Relaxed crystal structures

Ti3Mo2 (R-3m), relaxed in r2SCAN:
{"group": "R-3m", "cell": {"a": 4.641, "c": 12.917}, "sites": [["Ti", "3a", 0, 0, 0], ["Ti", "6c", 0, 0, 0.3941], ["Mo", "6c", 0, 0, 0.2005]]}

Ti2Mo2Al (R-3m), relaxed in r2SCAN:
{"group": "R-3m", "cell": {"a": 4.512, "c": 13.611}, "sites": [["Al", "3a", 0, 0, 0], ["Ti", "6c", 0, 0, 0.2116], ["Mo", "6c", 0, 0, 0.4117]]}

Ti2Mo2Al (R-3m), relaxed in r2SCAN:
{"group": "R-3m", "cell": {"a": 4.455, "c": 13.803}, "sites": [["Al", "3a", 0, 0, 0], ["Mo", "6c", 0, 0, 0.2008], ["Ti", "6c", 0, 0, 0.3993]]}

Y2Si2Sb (R-3m), relaxed in r2SCAN:
{"group": "R-3m", "cell": {"a": 4.117, "c": 23.659}, "sites": [["Sb", "3a", 0, 0, 0], ["Y", "6c", 0, 0, 0.415], ["Si", "6c", 0, 0, 0.174]]}

Y2Ga2Sb (R-3m), relaxed in r2SCAN:
{"group": "R-3m", "cell": {"a": 4.242, "c": 23.488}, "sites": [["Sb", "3a", 0, 0, 0], ["Y", "6c", 0, 0, 0.4104], ["Ga", "6c", 0, 0, 0.1746]]}

La2Ga2Sb (R-3m), relaxed in r2SCAN:
{"group": "R-3m", "cell": {"a": 4.403, "c": 25.265}, "sites": [["Sb", "3a", 0, 0, 0], ["La", "6c", 0, 0, 0.4105], ["Ga", "6c", 0, 0, 0.172]]}

Y2Ga2Sb (R-3m), no spin, relaxed in r2SCAN:
{"group": "R-3m", "cell": {"a": 4.242, "c": 23.488}, "sites": [["Sb", "3a", 0, 0, 0], ["Y", "6c", 0, 0, 0.4104], ["Ga", "6c", 0, 0, 0.1746]]}

ScTi2Tc2 (R-3m), relaxed in r2SCAN:
{"group": "R-3m", "cell": {"a": 4.441, "c": 14.319}, "sites": [["Sc", "3a", 0, 0, 0], ["Ti", "6c", 0, 0, 0.2132], ["Tc", "6c", 0, 0, 0.4102]]}

Zr2Be2Sb (R-3m), relaxed in r2SCAN:
{"group": "R-3m", "cell": {"a": 3.86, "c": 20.853}, "sites": [["Sb", "3a", 0, 0, 0], ["Zr", "6c", 0, 0, 0.4195], ["Be", "6c", 0, 0, 0.1685]]}

V3Mn2 (R-3m), relaxed in r2SCAN:
{"group": "R-3m", "cell": {"a": 4.161, "c": 12.937}, "sites": [["V", "3a", 0, 0, 0], ["V", "6c", 0, 0, 0.202], ["Mn", "6c", 0, 0, 0.3986]]}
